Relaxed crystal structures

Ga2HfO3 (I4/mmm), relaxed in r2SCAN:
{"group": "I4/mmm", "cell": {"a": 3.583, "c": 22.828}, "sites": [["Ga", "4c", 0, 0.5, 0], ["Ga", "4e", 0, 0, 0.0988], ["Hf", "4e", 0, 0, 0.3104], ["O", "4e", 0, 0, 0.2235], ["O", "8g", 0, 0.5, 0.1377]]}

Ga2HfO3 (P21/c), relaxed in r2SCAN:
{"group": "P2_1/c", "cell": {"a": 13.091, "b": 5.141, "c": 5.221, "beta": 95.5}, "sites": [["Hf", "4e", 0.087, 0.9602, 0.78], ["O", "4e", 0.0214, 0.241, 0.5182], ["O", "4e", 0.159, 0.648, 0.65], ["O", "4e", 0.2307, 0.3546, 0.3135], ["Ga", "4e", 0.277, 0.056, 0.1584], ["Ga", "4e", 0.4521, 0.8992, 0.2776]]}

Ga2HfO3 (C2/m), relaxed in r2SCAN:
{"group": "C2/m", "cell": {"a": 23.836, "b": 3.192, "c": 6.487, "beta": 119.11}, "sites": [["Hf", "4i", 0.8156, 0, 0.0705], ["O", "4i", 0.7202, 0, 0.812], ["O", "4i", 0.355, 0, 0.9839], ["O", "4i", 0.91, 0, 0.3703], ["Ga", "4i", 0.4443, 0, 0.2592], ["Ga", "4i", 0.9501, 0, 0.7279]]}

Ga2HfO3 (P21/c), relaxed in r2SCAN:
{"group": "P2_1/c", "cell": {"a": 36.23, "b": 5.229, "c": 5.316, "beta": 87.35}, "sites": [["O", "4e", 0.0073, 0.2416, 0.5119], ["Hf", "4e", 0.031, 0.9572, 0.7466], ["O", "4e", 0.0595, 0.665, 0.5706], ["O", "4e", 0.0791, 0.3347, 0.2299], ["Hf", "4e", 0.1076, 0.0429, 0.0537], ["O", "4e", 0.1309, 0.7568, 0.2872], ["O", "4e", 0.146, 0.239, 0.3132], ["Hf", "4e", 0.1693, 0.9554, 0.5482], ["O", "4e", 0.1965, 0.6579, 0.382], ["O", "4e", 0.2192, 0.3464, 0.0391], ["Ga", "4e", 0.2369, 0.0659, 0.8571], ["Ga", "4e", 0.2991, 0.9354, -0.0729], ["O", "4e", 0.3131, 0.6367, 0.7606], ["O", "4e", 0.3426, 0.3622, 0.4121], ["Ga", "4e", 0.3568, 0.064, 0.2447], ["Ga", "4e", 0.4198, 0.9342, 0.3099], ["Ga", "4e", 0.4402, 0.046, 0.791], ["Ga", "4e", 0.4882, 0.9939, 0.2547]]}

GaO (P21/c), no spin, relaxed in r2SCAN:
{"group": "P2_1/c", "cell": {"a": 5.564, "b": 5.156, "c": 5.736, "beta": 129.22}, "sites": [["Ga", "4e", 0.2346, 0.0665, 0.8085], ["O", "4e", 0.0876, 0.316, 0.9234]]}

Ga2HfO3 (P21/c), relaxed in r2SCAN:
{"group": "P2_1/c", "cell": {"a": 35.894, "b": 5.282, "c": 5.13, "beta": 92.56}, "sites": [["O", "4e", 0.0073, 0.2399, 0.5103], ["Hf", "4e", 0.0314, 0.9591, 0.7668], ["O", "4e", 0.0589, 0.6441, 0.6323], ["O", "4e", 0.0814, 0.3565, 0.2601], ["Hf", "4e", 0.1088, 0.0409, 0.1259], ["O", "4e", 0.1332, 0.7655, 0.3889], ["O", "4e", 0.1473, 0.242, 0.3992], ["Hf", "4e", 0.1721, 0.9597, 0.6593], ["O", "4e", 0.1978, 0.6284, 0.5339], ["O", "4e", 0.2211, 0.3762, 0.0433], ["Ga", "4e", 0.2364, 0.0621, 0.1965], ["Ga", "4e", 0.3004, 0.9345, 0.1544], ["O", "4e", 0.3148, 0.623, 0.3088], ["O", "4e", 0.3396, 0.3765, 0.8164], ["Ga", "4e", 0.3541, 0.0646, 0.6705], ["Ga", "4e", 0.4187, 0.9375, 0.7479], ["Ga", "4e", 0.4395, 0.0442, 0.2483], ["Ga", "4e", 0.488, 0.993, 0.7472]]}

Ga2HfO3 (P21/c), relaxed in r2SCAN:
{"group": "P2_1/c", "cell": {"a": 35.841, "b": 5.291, "c": 5.059, "beta": 90.46}, "sites": [["O", "4e", 0.0068, 0.237, 0.4978], ["Hf", "4e", 0.032, 0.9605, 0.7583], ["O", "4e", 0.0576, 0.6264, 0.6299], ["O", "4e", 0.0813, 0.3769, 0.1322], ["Ga", "4e", 0.0968, 0.0617, 0.2785], ["Ga", "4e", 0.1608, 0.9383, 0.2186], ["O", "4e", 0.1763, 0.6232, 0.3649], ["O", "4e", 0.1999, 0.3736, 0.8672], ["Hf", "4e", 0.2256, 0.0394, 0.7388], ["O", "4e", 0.2508, 0.7629, 0.9991], ["O", "4e", 0.2643, 0.2371, -0.0051], ["Hf", "4e", 0.2896, 0.961, 0.2553], ["O", "4e", 0.3152, 0.6275, 0.1264], ["O", "4e", 0.3388, 0.3747, 0.6296], ["Ga", "4e", 0.3544, 0.0594, 0.7767], ["Ga", "4e", 0.4185, 0.9199, 0.7315], ["Ga", "4e", 0.4391, 0.0628, 0.237], ["Ga", "4e", 0.4881, 0.9803, 0.749]]}

GaHfO3 (P21/c), no spin, relaxed in r2SCAN:
{"group": "P2_1/c", "cell": {"a": 9.606, "b": 5.289, "c": 5.044, "beta": 105.86}, "sites": [["O", "4e", 0.0263, 0.2371, 0.511], ["Hf", "4e", 0.1242, 0.9607, 0.821], ["O", "4e", 0.2236, 0.626, 0.7437], ["O", "4e", 0.3157, 0.3772, 0.2925], ["Ga", "4e", 0.376, 0.0615, 0.4685]]}

Ga2HfO3 (Cmcm), relaxed in r2SCAN:
{"group": "Cmcm", "cell": {"a": 10.765, "b": 10.65, "c": 3.96}, "sites": [["Hf", "4c", 0, 0.1254, 0.25], ["O", "4c", 0, 0.9264, 0.25], ["O", "8g", 0.1544, 0.2218, 0.25], ["Ga", "8g", 0.1749, 0.6429, 0.25]]}

Ga2HfO3 (Pc), relaxed in r2SCAN:
{"group": "Pc", "cell": {"a": 24.436, "b": 5.26, "c": 5.093, "beta": 93.98}, "sites": [["Ga", "2a", 0, 0.195, 0], ["Ga", "2a", 0.0353, 0.2871, 0.5072], ["Ga", "2a", 0.1065, 0.2132, 0.0177], ["Ga", "2a", 0.1418, 0.3046, 0.5253], ["Ga", "2a", 0.2378, 0.1913, 0.5993], ["Ga", "2a", 0.7294, 0.3111, 0.3682], ["Ga", "2a", 0.8245, 0.1865, 0.3949], ["Ga", "2a", 0.9041, 0.3119, 0.9204], ["Hf", "2a", 0.333, 0.2887, 0.1137], ["Hf", "2a", 0.4266, 0.2101, 0.6317], ["Hf", "2a", 0.5407, 0.29, 0.3345], ["Hf", "2a", 0.6343, 0.2109, 0.8525], ["O", "2a", 0.2608, 0.1245, 0.9585], ["O", "2a", 0.295, 0.379, 0.468], ["O", "2a", 0.3698, 0.0077, 0.8733], ["O", "2a", 0.3903, 0.4851, 0.8755], ["O", "2a", 0.4668, 0.1102, 0.2835], ["O", "2a", 0.5005, 0.3898, 0.6828], ["O", "2a", 0.577, 0.0149, 0.0906], ["O", "2a", 0.5975, 0.4923, 0.0931], ["O", "2a", 0.6724, 0.1215, 0.4984], ["O", "2a", 0.7064, 0.3748, 0.007], ["O", "2a", 0.846, 0.1258, 0.0502], ["O", "2a", 0.8824, 0.3747, 0.5629]]}

Ga5HfO3 (P21/c), no spin, relaxed in r2SCAN:
{"group": "P2_1/c", "cell": {"a": 21.091, "b": 5.225, "c": 5.042, "beta": 83.4}, "sites": [["O", "4e", 0.0113, 0.2379, 0.4921], ["Hf", "4e", 0.0553, 0.9627, 0.7295], ["O", "4e", 0.0992, 0.6266, 0.5784], ["O", "4e", 0.1401, 0.3754, 0.06], ["Ga", "4e", 0.167, 0.0567, 0.1934], ["Ga", "4e", 0.2781, 0.9288, 0.0959], ["Ga", "4e", 0.3179, 0.0561, 0.5813], ["Ga", "4e", 0.4029, 0.9574, 0.0479], ["Ga", "4e", 0.443, 0.0527, 0.529]]}
